Relaxed surfaces of BaCo2Ni3O10 (Cmcm)

Miller indices refer to the conventional cell with roughly a = 13.9 Å, b = 4.8 Å, c = 12.4 Å. A slab's termination, or an adsorbate's site, needn't be the most stable one. Unless it was free, the lattice is the bulk crystal's, which may come from another functional.

A (512) slab (10 Ba, 20 Co, 30 Ni and 100 O atoms), relaxed in r2SCAN+rVV10+U:
160
Lattice="13.9084 0 0 -5.5417 13.3213 0 0 0 26.9843" pbc="T T F"
O 9.079 7.24 7.943
O -2.094 7.267 7.94
O 6.245 7.348 7.939
O 0.733 7.367 7.919
O 3.498 7.386 7.956
Ba 9.187 4.658 8.475
O -0.676 2.416 8.59
O 2.09 2.383 8.583
O 4.886 2.396 8.567
O 7.644 2.507 8.64
O 10.462 2.475 8.59
Co -0.676 7.747 8.941
Co 3.47 1.315 9.03
Ni 2.108 7.842 8.971
Co 7.657 7.809 8.952
Ni 10.459 7.809 8.964
Ni 4.879 7.88 8.971
Ni 0.708 1.367 9.056
Ni 6.275 1.361 9.063
Co 9.057 1.406 9.098
Ni 11.853 1.402 9.081
O 2.073 0.113 9.431
O 4.914 0.124 9.419
O 7.668 0.184 9.444
O 10.451 0.191 9.445
O 13.198 0.162 9.394
O -2.069 8.508 10.04
O 9.07 8.541 10.031
O 3.48 8.572 10.042
O 7.645 6.423 10.145
O 4.884 6.496 10.138
O 0.703 8.514 10.059
O 6.292 8.555 10.072
O -0.668 6.433 10.189
O 10.459 6.413 10.165
O 2.091 6.462 10.161
Ba 4.766 3.975 10.551
O 3.453 1.645 10.838
O 0.716 1.643 10.857
O 9.05 1.648 10.899
O 6.265 1.678 10.858
O 11.814 1.658 10.873
Ni 2.085 0.44 11.241
Co 13.203 0.457 11.246
Ni -2.073 7.059 11.246
Ni 0.705 7.08 11.236
Co 3.477 7.109 11.225
Ni 6.282 7.083 11.231
Co 9.063 7.06 11.241
Co 4.875 0.473 11.258
Ni 7.666 0.476 11.269
Ni 10.43 0.467 11.261
Ba -0.702 10.334 11.381
Ba 7.783 10.284 11.506
O -4.826 12.585 11.635
O 3.491 12.617 11.63
O -2.077 12.585 11.652
O 0.741 12.594 11.665
O 6.263 12.576 11.654
O -0.693 7.742 12.307
O 4.914 7.705 12.328
O 7.647 7.69 12.329
O 10.462 7.692 12.337
O -2.086 5.629 12.421
O 0.709 5.621 12.407
O 3.452 5.58 12.386
O 6.276 5.58 12.355
O 9.068 5.602 12.434
O 2.08 7.724 12.358
O 2.106 0.794 13.116
O 7.621 0.768 13.127
O 10.443 0.775 13.128
O 13.181 0.773 13.135
Ba 0.552 3.069 13.106
O 4.873 0.774 13.159
Ni 2.092 6.227 13.492
Co 4.883 6.192 13.474
Ni 7.658 6.209 13.486
Ni 10.434 6.245 13.499
Co -0.7 6.262 13.51
Co -4.845 12.887 13.503
Ni -2.079 12.889 13.492
Ni 0.721 12.886 13.492
Co 3.487 12.889 13.481
Ni 6.275 12.888 13.492
O -0.69 11.68 13.826
O 4.911 11.682 13.849
Ba 3.632 9.386 13.878
O -3.438 11.687 13.857
O 2.077 11.661 13.868
O 7.649 11.68 13.856
O 9.024 6.852 14.55
O 2.104 4.731 14.626
O 7.63 4.763 14.648
O 3.475 6.834 14.577
O 6.269 6.826 14.564
O -2.092 6.875 14.63
O 0.732 6.874 14.598
O -0.731 4.75 14.656
O 4.877 4.712 14.678
O 10.445 4.765 14.656
O -2.1 13.182 15.319
O 0.719 13.191 15.332
O 3.468 13.19 15.349
O 6.287 13.2 15.33
O -4.85 13.159 15.354
Ba 10.309 2.171 15.478
Ba 4.886 2.121 15.603
Ni 3.478 5.374 15.748
Ni 6.256 5.395 15.738
Co 9.029 5.395 15.743
Ni -3.483 11.979 15.715
Co -0.691 11.982 15.726
Ni 2.099 12.014 15.743
Co 4.889 11.997 15.738
Ni 7.661 11.988 15.723
Co 0.706 5.345 15.759
Ni -2.098 5.372 15.753
O -2.082 10.777 16.126
O 0.73 10.81 16.146
O 3.467 10.812 16.127
O 6.278 10.797 16.111
O 9.042 10.807 16.085
Ba -0.583 8.479 16.433
O -0.701 5.958 16.846
O 2.092 5.992 16.823
O 4.852 6.021 16.796
O 7.633 6.042 16.82
O 10.447 6.031 16.839
O 0.703 3.883 16.943
O 3.48 3.941 16.925
O 6.253 3.947 16.944
O 11.8 3.899 16.913
O 9.022 3.914 16.953
O -3.485 12.271 17.54
O 7.64 12.263 17.54
O -0.731 12.331 17.565
O 2.111 12.341 17.553
O 4.894 12.293 17.59
Co 9.035 11.049 17.887
Ni -2.092 11.093 17.922
Ni 3.475 11.087 17.928
Ni 6.239 11.052 17.904
Ni -0.695 4.575 18.013
Ni 2.075 4.612 18.013
Ni 7.633 4.645 18.021
Co 10.435 4.646 18.032
Co 4.86 4.708 18.043
Co 0.713 11.14 17.954
O -3.46 9.948 18.345
O 4.859 10.039 18.395
O 7.63 9.98 18.394
O -0.703 10.058 18.418
O 2.094 10.072 18.402
Ba 8.905 7.797 18.509
O -2.061 5.107 19.045
O 0.686 5.069 19.028
O 6.278 5.187 19.045
O 9.013 5.215 19.042
O 3.45 5.087 19.065

A (001) slab (4 Ba, 8 Co, 12 Ni and 40 O atoms), relaxed in r2SCAN+rVV10+U:
64
Lattice="7.335 0 0 -3.173 9.1119 0 0 0 28.2244" pbc="T T F"
Ba 7.08 0.713 8.224
O 5.484 1.078 10.037
O 0.773 1.988 10.04
O 3.364 2.856 10.045
O 6.027 3.748 10.018
O 1.338 4.699 10.035
O 3.909 5.636 10.021
O -0.81 6.55 10.02
O 1.795 7.435 10.041
O -2.9 8.332 10.032
O 2.896 0.161 10.05
Co 1.326 0.457 11.04
Ni 3.905 1.361 11.022
Ni 6.535 2.293 11.025
Ni 1.84 3.2 11.013
Co 4.433 4.099 10.968
Co -0.265 5.016 10.964
Ni 2.341 5.917 10.993
Ni -2.372 6.815 10.984
Ni 0.24 7.736 11.002
Co 2.831 8.644 11.036
O 0.777 6.237 11.945
O 7.061 0.781 12.02
O 2.379 1.684 11.985
O 4.974 2.575 11.979
O 0.25 3.485 11.976
O 2.849 4.405 11.95
O -1.859 5.342 11.953
O 3.392 7.111 11.98
O -1.328 8.02 11.983
O 1.253 8.955 11.98
Ba 5.999 3.832 14.108
Ba 4.413 8.388 14.116
O 4.979 2.555 16.244
O 0.258 3.464 16.241
O 2.84 4.399 16.245
O 5.475 5.337 16.205
O 0.793 6.24 16.239
O 3.388 7.131 16.245
O -1.337 8.041 16.248
O -0.272 0.786 16.272
O 2.363 1.681 16.28
O 1.262 8.961 16.274
Ni 3.927 1.361 17.231
Ni -0.786 2.259 17.24
Ni 1.826 3.18 17.222
Co 4.418 4.088 17.189
Co -0.26 5.013 17.185
Ni 2.319 5.917 17.202
Ni 4.948 6.849 17.199
Ni 0.253 7.756 17.211
Co 1.322 0.46 17.26
Co 2.846 8.655 17.256
O 2.924 0.143 18.189
O 5.496 1.08 18.203
O 0.776 1.994 18.204
O 3.382 2.879 18.184
O -1.313 3.776 18.193
O 1.31 4.717 18.174
O 3.898 5.634 18.187
O -0.814 6.544 18.185
O 1.777 7.412 18.179
O 4.441 8.304 18.206
Ba 5.493 5.269 20.001

A (010) slab (10 Ba, 20 Co, 30 Ni and 100 O atoms), relaxed in r2SCAN+rVV10+U:
160
Lattice="12.4244 0 0 0 13.8541 0 0 0 28.7424" pbc="T T F"
Ba 9.318 0 8.104
O 7.036 6.927 8.691
O 11.6 6.927 8.691
O 7.215 1.364 8.756
O 11.422 1.364 8.756
O 7.137 4.14 8.766
O 11.5 4.14 8.766
O 7.137 9.714 8.766
O 11.5 9.714 8.766
O 7.215 12.49 8.756
O 11.422 12.49 8.756
Ni 6.355 0 9.58
Ni 12.281 0 9.58
Ni 6.363 2.789 9.58
Ni 12.273 2.789 9.58
Co 6.274 5.529 9.571
Co 12.363 5.529 9.571
Co 6.274 8.325 9.571
Co 12.363 8.325 9.571
Ni 6.363 11.065 9.58
Ni 12.273 11.065 9.58
Ba 9.318 6.927 9.812
O 0.922 1.364 10.291
O 5.29 1.364 10.291
O 0.922 12.49 10.291
O 5.29 12.49 10.291
O 0.885 4.097 10.354
O 5.328 4.097 10.354
O 0.93 6.927 10.389
O 5.282 6.927 10.389
O 0.885 9.757 10.354
O 5.328 9.757 10.354
Ba 3.106 0 11.135
O 7.223 5.543 11.137
O 11.414 5.543 11.137
O 7.223 8.311 11.137
O 11.414 8.311 11.137
O 7.229 0 11.163
O 11.407 0 11.163
O 7.227 2.768 11.188
O 11.41 2.768 11.188
O 7.227 11.086 11.188
O 11.41 11.086 11.188
Ni 6.269 6.927 11.948
Ni 12.368 6.927 11.948
Co 6.227 1.4 11.961
Co 12.409 1.4 11.961
Ni 6.258 4.147 11.964
Ni 12.379 4.147 11.964
Ni 6.258 9.707 11.964
Ni 12.379 9.707 11.964
Co 6.227 12.454 11.961
Co 12.409 12.454 11.961
O 0.923 5.543 12.723
O 5.289 5.543 12.723
O 0.923 8.311 12.723
O 5.289 8.311 12.723
O 0.981 0 12.789
O 5.231 0 12.789
Ba 9.318 0 12.85
O 0.936 2.798 12.759
O 5.276 2.798 12.759
O 0.936 11.056 12.759
O 5.276 11.056 12.759
Ba 3.106 6.927 13.412
O 7.19 1.381 13.593
O 11.447 1.381 13.593
O 7.192 4.129 13.583
O 11.445 4.129 13.583
O 7.226 6.927 13.579
O 11.41 6.927 13.579
O 7.192 9.725 13.583
O 11.445 9.725 13.583
O 7.19 12.473 13.593
O 11.447 12.473 13.593
Ni 0 0 14.371
Ni 6.212 0 14.371
Ni 0 2.789 14.371
Ni 6.212 2.789 14.371
Co 0 5.535 14.371
Co 6.212 5.535 14.371
Co 0 8.32 14.371
Co 6.212 8.32 14.371
Ni 0 11.065 14.371
Ni 6.212 11.065 14.371
O 0.977 1.381 15.15
O 5.235 1.381 15.15
O 0.977 12.473 15.15
O 5.235 12.473 15.15
O 0.979 4.129 15.159
O 5.233 4.129 15.159
O 1.014 6.927 15.164
O 5.198 6.927 15.164
O 0.979 9.725 15.159
O 5.233 9.725 15.159
Ba 9.318 6.927 15.331
Ba 3.106 0 15.893
O 7.194 0 15.954
O 11.443 0 15.954
O 7.148 2.798 15.984
O 11.489 2.798 15.984
O 7.135 5.543 16.019
O 11.501 5.543 16.019
O 7.135 8.311 16.019
O 11.501 8.311 16.019
O 7.148 11.056 15.984
O 11.489 11.056 15.984
Co 0.015 1.4 16.781
Co 6.197 1.4 16.781
Ni 0.046 4.147 16.778
Ni 6.166 4.147 16.778
Ni 0.057 6.927 16.794
Ni 6.156 6.927 16.794
Ni 0.046 9.707 16.778
Ni 6.166 9.707 16.778
Co 0.015 12.454 16.781
Co 6.197 12.454 16.781
O 1.017 0 17.58
O 5.195 0 17.58
Ba 9.318 0 17.607
O 1.015 2.768 17.554
O 5.198 2.768 17.554
O 1.011 5.543 17.605
O 5.202 5.543 17.605
O 1.011 8.311 17.605
O 5.202 8.311 17.605
O 1.015 11.086 17.554
O 5.198 11.086 17.554
O 7.097 4.097 18.389
O 11.54 4.097 18.389
O 7.143 6.927 18.353
O 11.494 6.927 18.353
O 7.097 9.757 18.389
O 11.54 9.757 18.389
O 7.134 1.364 18.452
O 11.503 1.364 18.452
O 7.134 12.49 18.452
O 11.503 12.49 18.452
Ba 3.106 6.927 18.93
Ni 0.143 0 19.163
Ni 6.069 0 19.163
Ni 0.151 2.789 19.163
Ni 6.061 2.789 19.163
Co 0.062 5.529 19.172
Co 6.151 5.529 19.172
Co 0.062 8.325 19.172
Co 6.151 8.325 19.172
Ni 0.151 11.065 19.163
Ni 6.061 11.065 19.163
O 1.003 1.364 19.986
O 5.209 1.364 19.986
O 0.925 4.14 19.977
O 5.287 4.14 19.977
O 0.925 9.714 19.977
O 5.287 9.714 19.977
O 1.003 12.49 19.986
O 5.209 12.49 19.986
O 0.824 6.927 20.051
O 5.388 6.927 20.051
Ba 3.106 0 20.639

A (114) slab (8 Ba, 16 Co, 24 Ni and 80 O atoms), relaxed in r2SCAN+rVV10+U with the first 48 atoms held:
128
Lattice="7.335 0 0 -0.9891 22.0562 0 0 0 26.1057" pbc="T T F"
O 0.799 8.381 11.135
O 4.493 0.678 11.188
O 0.851 18.9 11.462
O 3.448 7.627 11.618
Ni 3.966 9.411 11.593
O 4.484 11.194 11.567
Ni -0.196 20.439 11.593
O 6.092 21.978 11.724
O 3.439 18.144 11.997
Ni 6.593 8.655 12.108
O -0.202 10.441 12.051
Ni 2.431 19.683 12.108
O 6.08 6.861 12.171
O 1.368 21.226 12.236
Ba 5.011 13.64 12.469
O 6.071 17.35 12.508
Co 1.849 7.91 12.616
O 2.402 9.722 12.561
Co 5.022 18.938 12.616
O 1.333 6.087 12.679
O 3.972 20.489 12.719
O 1.385 16.625 13.033
Co 4.497 7.148 13.136
O 5.013 8.97 13.073
Co 0.335 18.176 13.136
O 3.944 5.336 13.191
O -0.714 19.763 13.243
Ba 1.335 1.418 13.283
O 3.988 15.887 13.516
Ni -0.247 6.402 13.644
O 0.266 8.196 13.581
Ni 2.926 17.43 13.644
O 6.547 4.616 13.701
O 1.918 18.969 13.755
O 6.599 15.136 14.028
O 2.898 7.43 14.133
O 1.862 3.863 14.185
Ni 2.38 5.647 14.159
Ni 5.553 16.675 14.159
O 4.506 18.213 14.29
O 5.547 6.677 14.617
O 1.852 14.38 14.563
O 4.493 3.097 14.737
Ni 5.006 4.891 14.674
Ni 0.844 15.919 14.674
O -0.218 17.462 14.802
Ba 3.425 9.875 15.035
O 4.484 13.586 15.075
O 1.784 14.453 7.189
O 5.476 2.428 7.995
O 6.562 4.644 8.231
O -0.251 12.937 8.153
Co 0.397 14.594 8.194
O 0.807 1.412 8.38
Ni 7.156 3 8.582
O 2.389 12.151 8.561
Co 4.98 4.047 8.701
O 4.018 5.486 8.735
Ba 4.346 7.939 8.737
Ni 2.546 13.971 8.759
O 6.063 14.987 8.838
O 3.458 0.657 8.914
O 1.431 3.646 9.025
Ni 2.364 2.136 9.075
O 5.02 11.442 9.082
Ni 5.5 13.251 9.051
O 1.389 15.42 9.376
O 5.019 21.96 9.432
Ni 0.838 12.36 9.537
Ni 4.988 1.445 9.575
O 0.309 10.579 9.609
O 3.897 2.953 9.788
Co 0.269 0.64 10.045
Co 3.44 11.684 10.033
O 3.885 13.548 9.996
Ba -0.489 17.242 9.997
O 0.318 21.132 9.956
O 2.936 9.825 10.096
O 6.609 2.239 10.187
O 2.972 20.389 10.469
O 5.536 9.096 10.627
Co 6.074 10.929 10.561
O 6.626 12.725 10.567
Co 1.916 21.928 10.553
O 1.865 1.463 10.677
Ba 2.632 4.897 10.861
O 5.58 19.64 10.947
O 1.851 11.936 11.004
Ni 1.342 10.156 11.075
Ni 4.514 21.194 11.071
O 0.809 5.976 15.127
O 7.085 2.361 15.206
Co 0.271 4.143 15.202
Co 3.438 15.173 15.204
O 2.384 16.717 15.284
O -0.278 12.808 15.538
O 2.368 1.601 15.725
Co 2.905 3.397 15.713
O 3.414 5.242 15.653
Co 6.072 14.405 15.699
O 5.04 15.979 15.797
O 2.404 12.021 16.005
Ba 6.067 19.581 15.95
O 6.02 4.435 16.149
O 4.92 0.86 16.222
Ni 5.512 2.638 16.196
Ni 1.339 13.573 16.17
O 0.339 15.133 16.311
O 0.155 0.113 16.398
O 4.894 11.346 16.598
Ni 3.961 12.855 16.63
Ni 0.788 1.816 16.678
O 1.319 3.653 16.71
O 2.881 14.344 16.832
Ni 6.485 12.01 17.117
O 4.003 2.968 17.18
Ba 1.874 6.878 17.185
O 2.146 9.421 17.195
Co 1.3 10.948 17.167
Ni 3.45 1.221 17.264
O 5.506 13.587 17.337
Co 6.056 0.21 17.392
O 6.56 2.047 17.628
O -0.307 10.399 17.604
O 0.803 12.61 17.751
O 4.666 20.74 17.849
O 1.365 21.952 17.891
O 1.838 1.135 18.189

A (511) slab (10 Ba, 20 Co, 30 Ni and 100 O atoms), relaxed in r2SCAN+rVV10+U with the first 60 atoms held:
160
Lattice="13.3281 0 0 -4.3655 13.2056 0 0 0 28.3662" pbc="T T F"
O 10.968 2.862 11.807
Ba 8.409 3.479 12.187
Co 5.791 1.179 12.417
Ni 4.918 3.829 12.402
Co 4.045 6.479 12.388
Ni 3.172 9.116 12.394
Ni 2.299 11.747 12.411
Ba 1.426 4.179 12.618
O -0.249 2.114 12.97
O -1.132 4.796 12.998
O -1.995 7.393 12.975
O -2.892 10.063 12.959
O -3.765 12.677 13.002
O 3.486 10.691 13.346
O 6.978 0.1 13.389
O 6.111 2.78 13.38
O 5.264 5.382 13.36
O 4.365 8.059 13.385
Ni 12.455 0.455 13.591
Co 11.582 3.093 13.596
Ni 10.709 5.743 13.582
Co 9.836 8.393 13.568
Ni 8.963 11.031 13.573
O 4.604 0.795 13.818
O 3.724 3.428 13.779
O 2.825 6.104 13.804
O 1.978 8.707 13.784
O 1.112 11.386 13.775
O 10.982 1.424 14.205
O 10.085 4.093 14.189
O 9.222 6.691 14.166
O 8.339 9.372 14.194
O 7.489 12.014 14.162
Ba 6.663 7.308 14.546
Co 2.299 10.307 14.747
Ni 4.918 2.37 14.77
Co 4.045 5.008 14.776
Ni 3.172 7.658 14.761
Ni 1.425 12.945 14.753
Ba -0.32 8.007 14.977
O 13.055 0.686 15.318
O 11.333 5.943 15.329
O 9.587 11.222 15.334
O 12.182 3.301 15.361
O 10.45 8.624 15.357
O 6.105 1.314 15.705
O 5.232 3.929 15.748
O 4.365 6.608 15.739
O 3.518 9.211 15.719
O 2.619 11.887 15.744
Ni 11.582 1.654 15.932
Ni 10.709 4.284 15.95
Ni 8.963 9.572 15.941
Co 8.09 12.222 15.927
Co 9.836 6.922 15.955
O 3.731 2.009 16.134
O 1.978 7.256 16.138
O 0.232 12.536 16.143
O 2.858 4.624 16.177
O 1.079 9.933 16.163
O 0.45 2.356 8.238
O -0.442 4.991 8.225
O -1.322 7.611 8.199
O -3.04 12.894 8.213
O -2.116 10.28 8.284
Co -0.041 0.737 8.871
Ni -0.864 3.372 8.889
Ni -1.761 5.99 8.89
Co -2.681 8.635 8.883
Ni -3.509 11.288 8.894
Ba 0.354 9.341 9.045
O 5.542 1.076 9.082
O 4.64 3.738 9.11
O 3.81 6.39 9.098
O 2.915 9.01 9.077
O 1.936 11.633 9.134
O 11.8 1.712 9.482
O 10.938 4.339 9.453
O 10.048 6.949 9.493
O 9.175 9.639 9.488
O 8.313 12.239 9.465
Ba 3.144 0.539 9.773
Co 5.718 2.64 10.034
Ni 4.835 5.261 10.038
Ni 3.981 7.878 10.041
Co 3.093 10.543 10.039
Ni 2.224 13.187 10.045
O 0.578 0.958 10.585
O -0.279 3.56 10.608
O -1.174 6.242 10.586
O -2.058 8.839 10.59
O -2.882 11.498 10.587
O 7.007 1.563 10.975
O 6.102 4.225 11.011
O 5.222 6.86 10.969
O 4.366 9.491 11.011
O 3.482 12.151 10.994
Ni 12.424 1.907 11.204
Co 11.564 4.558 11.205
Ni 10.674 7.19 11.206
Ni 9.819 9.828 11.213
Co 8.962 12.481 11.214
O 4.588 2.27 11.429
O 3.708 4.887 11.444
O 2.833 7.565 11.438
O 1.983 10.167 11.434
O 1.089 12.803 11.445
O 11.829 0.264 11.831
O 10.075 5.546 11.838
O 9.22 8.183 11.813
O 8.354 10.792 11.844
Ba 5.787 11.492 12.038
O 10.099 2.634 16.506
O 9.221 5.252 16.538
O 8.34 7.917 16.535
O 7.473 10.527 16.535
O 6.581 13.183 16.526
Co 4.928 0.934 17.118
Ni 4.043 3.569 17.123
Ni 3.168 6.189 17.135
Co 2.278 8.824 17.142
Ni 1.403 11.487 17.126
Ba 4.882 11.091 17.217
Ba -2.115 12.08 17.283
O 12.121 1.83 17.705
O 11.252 4.486 17.695
O 10.415 7.112 17.732
O 9.576 9.79 17.685
O 8.662 12.448 17.732
O 5.266 2.512 18.076
O 4.364 5.146 18.063
O 3.473 7.762 18.103
O 2.569 10.415 18.114
O 1.78 13.043 18.084
Co 10.602 2.803 18.238
Ni 11.483 0.177 18.26
Ni 9.741 5.461 18.256
Ni 8.892 8.09 18.266
Co 8.021 10.716 18.277
O 2.025 5.814 18.513
O 1.081 8.434 18.532
O 0.201 11.12 18.506
O 3.744 0.553 18.567
O 2.914 3.187 18.553
O 10.06 1.14 18.85
O 9.249 3.84 18.922
O 8.428 6.49 18.901
O 7.55 9.1 18.882
O 6.641 11.755 18.908
Ba 7.569 1.979 19.4
Ni 4.152 2.158 19.485
Co 3.307 4.782 19.486
Ni 2.339 7.392 19.473
Ni 1.445 10.021 19.483
Co 0.673 12.698 19.495
O 5.304 1.064 20.393
O 4.389 3.662 20.398
O 2.46 8.915 20.425
O 1.661 11.536 20.428
O 3.331 6.278 20.455

A (510) slab (10 Ba, 20 Co, 30 Ni and 100 O atoms), relaxed in r2SCAN+rVV10+U with the first 54 atoms held:
160
Lattice="12.4244 0 0 0 13.9084 0 0 0 28.5758" pbc="T T F"
O 7.171 2.088 12.705
O 11.466 2.088 12.705
O 7.187 4.904 12.692
O 11.449 4.904 12.692
O 7.196 7.641 12.67
O 11.441 7.641 12.67
Ba 3.106 7.703 12.705
O 7.187 10.465 12.697
O 11.449 10.465 12.697
O 7.171 13.24 12.661
O 11.466 13.24 12.661
O 0.959 0.737 13.468
O 5.254 0.737 13.468
O 0.959 3.494 13.512
O 5.254 3.494 13.512
O 0.975 6.269 13.476
O 5.237 6.269 13.476
Ba 9.318 9.03 13.468
O 0.983 9.092 13.503
O 5.229 9.092 13.503
O 0.975 11.829 13.481
O 5.237 11.829 13.481
Ni 0 2.119 14.279
Ni 6.212 2.119 14.279
Ni 0 4.89 14.297
Ni 6.212 4.89 14.297
Co 0 7.668 14.302
Co 6.212 7.668 14.302
Ni 0 10.458 14.288
Ni 6.212 10.458 14.288
Co 0 13.248 14.273
Co 6.212 13.248 14.273
O 7.187 0.74 15.1
O 11.449 0.74 15.1
O 7.171 3.515 15.064
O 11.466 3.515 15.064
O 7.171 6.272 15.108
O 11.466 6.272 15.108
O 7.187 9.088 15.095
O 11.449 9.088 15.095
O 7.196 11.825 15.073
O 11.441 11.825 15.073
Ba 3.106 11.887 15.108
O 0.975 2.104 15.884
O 5.237 2.104 15.884
O 0.959 4.92 15.871
O 5.254 4.92 15.871
O 0.959 7.677 15.915
O 5.254 7.677 15.915
O 0.975 10.452 15.879
O 5.237 10.452 15.879
Ba 9.318 13.214 15.87
O 0.983 13.275 15.906
O 5.229 13.275 15.906
O 0.946 0.697 8.744
O 5.266 0.697 8.744
O 0.877 3.469 8.661
O 5.336 3.469 8.661
O 0.869 6.285 8.702
O 5.344 6.285 8.702
O 0.827 9.045 8.699
O 5.385 9.045 8.699
O 0.823 11.812 8.668
O 5.389 11.812 8.668
Ba 3.106 12.904 9.148
Ni 0.063 2.078 9.503
Ni 6.149 2.078 9.503
Co 0.047 4.891 9.48
Co 6.165 4.891 9.48
Ni 0.046 7.659 9.503
Ni 6.167 7.659 9.503
Ni 0.023 10.424 9.511
Ni 6.189 10.424 9.511
Co 0.002 13.221 9.512
Co 6.21 13.221 9.512
Ba 3.106 3.666 9.856
O 7.186 3.458 10.241
O 11.451 3.458 10.241
O 7.166 0.732 10.284
O 11.471 0.732 10.284
O 7.211 6.26 10.293
O 11.426 6.26 10.293
O 7.191 9.05 10.262
O 11.445 9.05 10.262
O 7.191 11.813 10.303
O 11.445 11.813 10.303
O 0.987 2.096 11.073
O 5.225 2.096 11.073
O 0.96 4.907 11.07
O 5.252 4.907 11.07
O 0.959 7.651 11.081
O 5.254 7.651 11.081
O 0.953 10.467 11.064
O 5.259 10.467 11.064
O 0.943 13.212 11.076
O 5.269 13.212 11.076
Ba 9.318 4.622 11.157
Ni 6.218 0.714 11.886
Ni 12.418 0.714 11.886
Co 0.006 3.484 11.888
Co 6.206 3.484 11.888
Ni 6.231 6.271 11.881
Ni 12.406 6.271 11.881
Co 6.222 9.062 11.869
Co 12.414 9.062 11.869
Ni 6.232 11.844 11.874
Ni 12.405 11.844 11.874
Ni 0.019 0.738 16.695
Ni 6.194 0.738 16.695
Co 6.219 3.524 16.688
Co 12.418 3.524 16.688
Ni 0.006 6.294 16.69
Ni 6.206 6.294 16.69
Ni 0.02 9.073 16.702
Ni 6.192 9.073 16.702
Co 0.01 11.854 16.707
Co 6.202 11.854 16.707
Ba 3.106 2.387 17.419
O 7.173 2.101 17.505
O 11.464 2.101 17.505
O 7.199 4.913 17.503
O 11.437 4.913 17.503
O 7.155 7.705 17.5
O 11.482 7.705 17.5
O 7.166 10.45 17.512
O 11.471 10.45 17.512
O 7.171 13.266 17.495
O 11.466 13.266 17.495
O 0.999 0.748 18.283
O 5.213 0.748 18.283
O 0.973 3.551 18.335
O 5.239 3.551 18.335
O 0.953 6.277 18.292
O 5.259 6.277 18.292
O 0.979 9.104 18.273
O 5.233 9.104 18.273
O 0.979 11.866 18.314
O 5.233 11.866 18.314
Ba 9.318 3.342 18.72
Co 6.259 2.117 19.096
Co 12.377 2.117 19.096
Ni 6.275 4.93 19.072
Ni 12.361 4.93 19.072
Co 6.214 7.696 19.064
Co 12.423 7.696 19.064
Ni 6.236 10.492 19.064
Ni 12.401 10.492 19.064
Ni 6.258 13.258 19.072
Ni 12.379 13.258 19.072
Ba 9.318 8.013 19.428
O 7.158 6.312 19.832
O 11.478 6.312 19.832
O 7.081 0.723 19.874
O 11.556 0.723 19.874
O 7.089 3.539 19.915
O 11.548 3.539 19.915
O 7.035 9.105 19.908
O 11.602 9.105 19.908
O 7.04 11.871 19.877
O 11.597 11.871 19.877
